Relaxed structures from a DFT study of N on O's site in amorphous In-Ga-Zn oxide (In:Ga:Zn = 2:3:1)

They can include metastable forms and reference structures, such as a clean host or a free molecule. Learned potentials proposed many of the starting structures, and made any amorphous part.

A periodic cell (Ga36In24NO101Zn12, charge -1), relaxed in HSE06:
174
Lattice="12.9451 0 0 0 12.9451 0 0 0 12.9451" pbc="T T T"
Ga 3.471 9.201 0.031
In 12.94 3.474 0.209
In 2.788 5.769 0.325
O 10.249 9.224 0.287
O 0.211 1.301 0.366
O 11.897 5.288 0.366
O 5.707 0.072 0.499
In 7.79 0.232 0.644
O 7.152 3.469 0.608
O 0.754 11.628 0.573
Ga 12.773 6.884 0.665
O 9.367 1.755 0.938
O 6.495 6.439 0.929
O 1.818 3.94 0.966
Zn 5.357 3.494 1.07
O 0.006 9.307 1.404
In 1.805 0.589 1.534
N 1.476 6.9 1.54
O 6.898 9.304 1.464
O 4.192 4.921 1.692
In 8.104 7.592 1.683
In 11.219 1.124 1.769
O 4.103 2.247 1.765
O 8.924 5.358 1.907
O 3.166 9.454 1.872
Ga 8.133 2.758 2.018
Ga 10.942 8.951 1.974
O 8.461 11.772 2.018
O 11.858 3.074 2.07
O 11.553 7.205 2.081
Ga 12.893 11.117 2.229
In 10.962 5.136 2.319
O 7.146 1.291 2.448
Ga 2.888 3.533 2.413
In 5.199 0.599 2.503
Ga 1.519 8.59 2.484
O 11.138 10.708 2.558
Ga 7.161 10.635 2.686
Zn 5.5 5.964 2.768
O 3.178 12.566 2.811
O 12.808 12.935 2.788
O 9.411 8.5 2.981
Ga 3.759 10.772 3.026
O 5.511 11.402 3.064
O 1.836 2.04 3.182
Zn 0.987 5.945 3.232
O 1.151 10.336 3.374
O 8.97 3.369 3.546
O 6.444 4.227 3.481
O 10.433 0.748 3.726
Zn 0.133 3.067 3.67
Ga 8.2 5.14 3.694
O 7.233 6.764 3.689
In 9.743 11.711 3.726
O 2.31 4.616 3.858
O 12.357 4.908 3.913
O 1.192 7.71 4.123
O 8.166 10.505 4.265
O 4.57 6.563 4.433
O 4.911 1.6 4.45
O 9.785 5.927 4.546
Ga 9.684 7.787 4.636
Ga 12.396 0.12 4.654
In 2.807 0.863 4.746
Ga 5.627 3.312 4.811
O 3.349 10.246 4.787
In 9.258 1.937 5.032
Ga 3.322 5.45 5.139
Ga 1.56 10.704 5.113
O 12.634 1.862 5.165
O 11.232 8.662 5.211
O 11.275 11.735 5.284
O 1.18 12.484 5.296
O 7.967 0.382 5.479
Ga 0.058 8.036 5.477
O 5.927 9.219 5.486
In 6.17 7.164 5.595
In 11.33 5.036 5.844
O 4.342 4.088 5.868
Ga 7.584 9.965 5.889
O 8.402 8.116 5.994
Ga 4.721 10.627 6.003
O 4.069 12.53 6
In 5.939 0.701 6.177
O 6.809 2.789 6.154
O 10.131 3.343 6.23
O 0.652 9.649 6.336
O 12.653 6.597 6.495
O 6.43 11.46 6.47
O 2.374 1.931 6.599
O 2.486 6.21 6.6
Ga 0.56 2.328 6.728
O 7.356 5.568 6.677
In 11.408 10.232 6.67
O 0.13 4.087 6.788
O 9.018 10.696 7.061
Ga 8.441 12.532 7.099
O 9.889 0.687 7.361
Ga 8.579 6.764 7.365
O 10.237 6.066 7.518
Zn 3.648 3.344 7.601
Ga 6.798 4.009 7.559
Ga 1.001 5.528 7.562
Zn 3.146 0.36 7.672
O 5.463 7.359 7.7
O 4.325 10.261 7.81
O 4.858 1.46 7.87
Zn 3.665 6.901 7.905
O 12.884 1.435 8.194
In 9.987 2.657 8.154
O 11.069 8.797 8.286
O 7.208 0.004 8.446
Zn 5.805 11.396 8.402
O 11.882 11.363 8.503
O 2.159 11.909 8.509
O 5.261 4.336 8.555
In 2.425 9.897 8.61
O 8.043 3.214 8.746
O 2.287 4.479 8.67
Ga 11.407 6.9 8.672
O 8.15 7.773 8.818
Zn 0.459 12.601 8.786
O 0.218 6.449 9.018
In 9.033 9.647 9
Zn 10.581 12.751 8.966
O 11.281 3.962 9.171
O 3.019 8.015 9.316
In 6.178 8.315 9.334
O 7.004 10.26 9.412
O 0.65 9.329 9.552
Ga 4.99 1.365 9.704
Ga 11.9 9.924 9.748
O 3.187 1.609 9.801
O 10.531 1.436 9.942
In 12.438 2.376 10.002
O 9.482 11.543 10.011
Ga 5.281 4.404 10.395
In 7.551 12.298 10.406
Ga 7.799 2.728 10.536
Ga 2.199 4.432 10.492
O 10.711 6.431 10.459
In 1.291 7.587 10.518
O 5.348 12.665 10.52
O 5.954 2.661 10.641
O 0.48 0.403 10.718
O 10.31 9.23 10.655
Ga 10.61 4.616 10.771
O 1.196 2.984 11.146
Ga 2.089 1.3 11.179
O 6.364 5.608 11.245
O 8.894 4.038 11.273
O 8.148 1.14 11.425
O 3.789 4.467 11.401
O 6.284 8.446 11.375
O 1.525 5.818 11.521
O 12.211 10.85 11.48
O 11.404 3.167 11.755
Zn 10.071 1.623 11.912
Ga 10.447 7.781 11.851
O 1.938 9.182 11.989
O 12.43 7.948 12.068
In 9.993 10.926 12.105
Ga 4.531 12.392 12.225
Ga 5.71 6.995 12.302
O 7.89 11.383 12.269
Ga 12.694 12.626 12.278
O 2.924 0.37 12.526
O 4.6 10.562 12.475
Ga 0.301 9.72 12.569
Zn 6.536 9.967 12.602
O 8.988 7.01 12.692
O 4.003 7.446 12.708
In 7.991 5.201 12.773
O 10.885 12.819 12.771
